Relaxed structures from a DFT study of HfCl4 adsorbed on bare rutile TiO2(110)

They can include metastable forms and reference structures, such as a clean host or a free molecule. Learned potentials proposed many of the starting structures, and made any amorphous part.

A slab (Cl4H12HfO78Ti36), relaxed in r2SCAN+rVV10 with the first 54 atoms held:
131
Lattice="10.9719 0 0 3.3121 10.4601 0 0 0 31" pbc="T T F"
H 0.693 0.504 5
H 3.074 2.247 5
H 5.455 3.991 5
H 7.835 5.734 5
H 10.216 7.477 5
H 12.597 9.221 5
H 6.201 1.511 5.433
O 2.484 1.582 5.391
O 4.865 3.325 5.391
H 8.581 3.255 5.433
H 10.962 4.998 5.433
O 7.245 5.068 5.391
H 2.371 6.741 5.433
O 9.626 6.812 5.391
H 4.751 8.485 5.433
O 12.007 8.555 5.391
H 7.132 10.228 5.433
O 3.415 10.299 5.391
O 6.676 0.872 6.001
O 9.057 2.615 6.001
O 11.438 4.358 6.001
O 2.846 6.102 6.001
O 5.227 7.845 6.001
O 7.608 9.588 6.001
Ti 0 0 7.27
Ti 5.486 0 7.27
O 9.032 0.152 7.27
O 4.321 1.591 7.27
Ti 2.381 1.743 7.27
Ti 7.867 1.743 7.27
O 11.413 1.895 7.27
O 6.701 3.335 7.27
Ti 4.761 3.487 7.27
Ti 10.247 3.487 7.27
O 2.821 3.639 7.27
O 9.082 5.078 7.27
Ti 1.656 5.23 7.27
Ti 7.142 5.23 7.27
O 5.202 5.382 7.27
O 11.463 6.821 7.27
Ti 4.037 6.973 7.27
Ti 9.523 6.973 7.27
O 7.583 7.125 7.27
O 2.871 8.565 7.27
Ti 6.417 8.717 7.27
Ti 11.903 8.717 7.27
O 9.963 8.869 7.27
O 5.252 10.308 7.27
O 6.676 0.872 8.538
O 9.057 2.615 8.538
O 11.438 4.358 8.538
O 2.846 6.102 8.538
O 5.227 7.845 8.538
O 7.608 9.588 8.538
O 2.385 1.719 9.299
O 4.785 3.474 9.296
O 7.163 5.215 9.296
O 9.56 6.973 9.298
O 11.934 8.722 9.322
O 3.314 10.443 9.323
Ti 3.585 2.557 10.433
Ti 8.401 6.083 10.433
Ti 1.153 0.827 10.498
O 2.435 4.189 10.52
Ti 5.982 4.335 10.464
O 4.814 5.922 10.527
O 7.185 7.667 10.519
Ti 10.783 7.88 10.498
O 8.634 0.707 10.582
O 4.73 1.02 10.559
O 11.019 2.446 10.563
O 7.12 2.773 10.556
O 9.514 4.523 10.559
Ti 2.852 6.069 10.562
O 11.89 6.254 10.553
Ti 5.266 7.836 10.562
O 3.298 7.993 10.557
O 9.568 9.417 10.563
Ti 13.126 9.561 10.612
O 5.675 9.737 10.553
Ti 6.7 0.855 10.687
Ti 9.076 2.594 10.687
Ti 11.466 4.342 10.706
Ti 7.625 9.563 10.706
O 2.402 1.769 11.826
O 4.779 3.468 11.832
O 7.167 5.218 11.832
O 9.505 6.971 11.826
O 11.912 8.698 11.873
O 3.341 10.456 11.873
O 6.657 0.878 12.534
O 9.067 2.643 12.534
O 11.496 4.351 12.547
O 2.856 6.051 12.482
O 5.283 7.828 12.481
O 7.607 9.538 12.547
Ti 2.387 1.746 13.614
Ti 4.783 3.443 13.621
Ti 7.19 5.205 13.621
Ti 4.123 6.867 13.609
Ti 9.531 6.976 13.614
Ti 0.018 0.001 13.825
O 11.423 6.803 13.841
Ti 11.908 8.712 13.826
O 5.293 10.348 13.841
O 9.062 0.123 13.858
O 4.308 1.615 13.947
O 11.479 1.889 13.911
O 9.076 5.106 13.947
O 5.245 5.336 13.886
O 2.872 8.577 13.897
O 9.962 8.812 13.912
Ti 7.882 1.736 14.008
O 6.685 3.369 13.988
Ti 10.26 3.478 14.015
O 2.893 3.624 13.973
Ti 1.662 5.229 14.035
O 7.587 7.061 13.974
Ti 6.431 8.719 14.035
Ti 8.815 10.456 14.015
O 2.922 6.263 15.034
O 5.062 7.829 15.034
O 6.699 0.842 15.068
O 9.091 2.592 15.068
O 11.472 4.379 15.084
O 7.59 9.571 15.084
Cl 11.909 8.539 16.251
Cl 3.49 10.412 16.25
Hf 3.433 7.813 16.425
Cl 2.56 6.266 17.981
Cl 5.169 8.188 17.981

A slab (Cl4H12HfO78Ti36), relaxed in r2SCAN+rVV10 with the first 54 atoms held:
131
Lattice="10.9719 0 0 3.3121 10.4601 0 0 0 31" pbc="T T F"
H 0.693 0.504 5
H 3.074 2.247 5
H 5.455 3.991 5
H 7.835 5.734 5
H 10.216 7.477 5
H 12.597 9.221 5
H 6.201 1.511 5.433
O 2.484 1.582 5.391
O 4.865 3.325 5.391
H 8.581 3.255 5.433
H 10.962 4.998 5.433
O 7.245 5.068 5.391
H 2.371 6.741 5.433
O 9.626 6.812 5.391
H 4.751 8.485 5.433
O 12.007 8.555 5.391
H 7.132 10.228 5.433
O 3.415 10.299 5.391
O 6.676 0.872 6.001
O 9.057 2.615 6.001
O 11.438 4.358 6.001
O 2.846 6.102 6.001
O 5.227 7.845 6.001
O 7.608 9.588 6.001
Ti 0 0 7.27
Ti 5.486 0 7.27
O 9.032 0.152 7.27
O 4.321 1.591 7.27
Ti 2.381 1.743 7.27
Ti 7.867 1.743 7.27
O 11.413 1.895 7.27
O 6.701 3.335 7.27
Ti 4.761 3.487 7.27
Ti 10.247 3.487 7.27
O 2.821 3.639 7.27
O 9.082 5.078 7.27
Ti 1.656 5.23 7.27
Ti 7.142 5.23 7.27
O 5.202 5.382 7.27
O 11.463 6.821 7.27
Ti 4.037 6.973 7.27
Ti 9.523 6.973 7.27
O 7.583 7.125 7.27
O 2.871 8.565 7.27
Ti 6.417 8.717 7.27
Ti 11.903 8.717 7.27
O 9.963 8.869 7.27
O 5.252 10.308 7.27
O 6.676 0.872 8.538
O 9.057 2.615 8.538
O 11.438 4.358 8.538
O 2.846 6.102 8.538
O 5.227 7.845 8.538
O 7.608 9.588 8.538
O 2.39 1.716 9.29
O 4.801 3.483 9.29
O 7.17 5.227 9.321
O 9.53 6.954 9.311
O 11.928 8.703 9.296
O 3.34 10.446 9.303
Ti 3.594 2.56 10.384
Ti 10.743 7.847 10.422
O 8.637 0.711 10.523
O 11.02 2.449 10.539
Ti 9.051 2.589 10.536
O 2.419 4.18 10.511
Ti 11.486 4.342 10.536
Ti 5.991 4.381 10.486
O 9.507 4.508 10.547
O 11.886 6.247 10.55
Ti 1.154 0.805 10.58
O 4.754 1.026 10.554
O 7.129 2.769 10.551
O 4.808 5.922 10.554
Ti 8.379 6.083 10.566
O 7.191 7.671 10.567
O 3.288 7.978 10.57
O 9.576 9.417 10.551
Ti 13.185 9.594 10.552
O 5.687 9.733 10.57
Ti 6.701 0.849 10.688
Ti 2.861 6.084 10.69
Ti 5.255 7.83 10.678
Ti 7.626 9.564 10.672
O 2.422 1.744 11.818
O 4.744 3.482 11.816
O 11.908 8.729 11.815
O 3.328 10.442 11.832
O 7.158 5.215 11.878
O 9.544 6.958 11.872
O 6.726 0.864 12.544
O 9.058 2.577 12.484
O 11.487 4.347 12.487
O 2.849 6.04 12.546
O 5.23 7.816 12.533
O 7.642 9.591 12.533
Ti 10.356 3.342 13.541
Ti 2.425 1.701 13.601
Ti 4.761 3.475 13.593
Ti 11.923 8.732 13.595
Ti 9.563 6.99 13.731
O 11.466 1.859 13.848
O 6.664 3.315 13.838
Ti 7.124 5.232 13.755
O 11.503 6.854 13.835
O 9.072 0.13 13.934
O 4.317 1.613 13.935
O 5.209 5.321 13.922
O 7.622 7.08 13.893
O 2.848 8.566 13.923
O 10.029 8.849 13.916
O 5.275 10.337 13.921
Ti 7.837 1.726 14.006
O 2.83 3.573 13.968
O 9.091 5.074 13.959
Ti 1.7 5.243 14.015
Ti 4.07 6.97 13.999
Ti 6.442 8.7 13.993
Ti 8.798 10.437 14.004
Ti 3.332 10.401 14.146
O 6.703 0.883 15.081
O 9.112 2.756 15.054
O 11.296 4.354 15.063
O 2.839 6.086 15.082
O 5.243 7.828 15.062
O 7.638 9.563 15.068
Hf 9.57 4.424 16.134
Cl 0.04 0.051 16.349
Cl 7.135 4.943 16.313
Cl 9.806 6.894 16.315
Cl 10.128 3.654 18.246
